Relaxed structures: BaMoF6

Shear strain was applied to BaMoF6 between [11-20] and [0001]. The strain is the decrease of the right angle between them, in hundredths of a radian. Indices refer to the conventional cell of the ordered crystal (R-3). On the cubic axes of the simpler crystal in which Mo and Ba aren't told apart, [0001] is of the type <111> and [11-20] is of the type <110>. Only the atoms relaxed in the strained cells.

BaMoF6 (R-3), spin-polarized, relaxed in PBEsol (VASP):
{"group": "R-3", "cell": {"a": 6.364, "c": 15.635}, "sites": [["Ba", "3a", 0, 0, 0], ["F", "18f", 0.0446, 0.5003, 0.2389], ["Mo", "3b", 0, 0, 0.5]]}

BaMoF6 (R-3), +1.12% shear strain between [11-20] and [0001], spin-polarized, relaxed in PBEsol (VASP):
{"group": "P-1", "cell": {"a": 6.348, "b": 6.364, "c": 6.364, "alpha": 60.0, "beta": 89.74, "gamma": 60.22}, "sites": [["Ba", "1a", 0, 0, 0], ["F", "2i", 0.2742, 0.9825, 0.7086], ["F", "2i", 0.2774, 0.4322, 0.2943], ["F", "2i", 0.2986, 0.0033, 0.2652], ["Mo", "1f", 0.5, 0, 0.5]]}

BaMoF6 (R-3), +2.25% shear strain between [11-20] and [0001], spin-polarized, relaxed in PBEsol (VASP):
{"group": "P-1", "cell": {"a": 6.319, "b": 6.364, "c": 6.364, "alpha": 60.0, "beta": 89.47, "gamma": 60.37}, "sites": [["Ba", "1a", 0, 0, 0], ["F", "2i", 0.2631, 0.987, 0.6982], ["F", "2i", 0.277, 0.4308, 0.2884], ["F", "2i", 0.3112, 0.9943, 0.2628], ["Mo", "1f", 0.5, 0, 0.5]]}

BaMoF6 (R-3), +3.38% shear strain between [11-20] and [0001], spin-polarized, relaxed in PBEsol (VASP):
{"group": "P-1", "cell": {"a": 6.289, "b": 6.365, "c": 6.365, "alpha": 60.01, "beta": 89.2, "gamma": 60.53}, "sites": [["Ba", "1a", 0, 0, 0], ["F", "2i", 0.2616, 0.979, 0.6974], ["F", "2i", 0.2771, 0.429, 0.2956], ["F", "2i", 0.3131, 0.9997, 0.2565], ["Mo", "1f", 0.5, 0, 0.5]]}
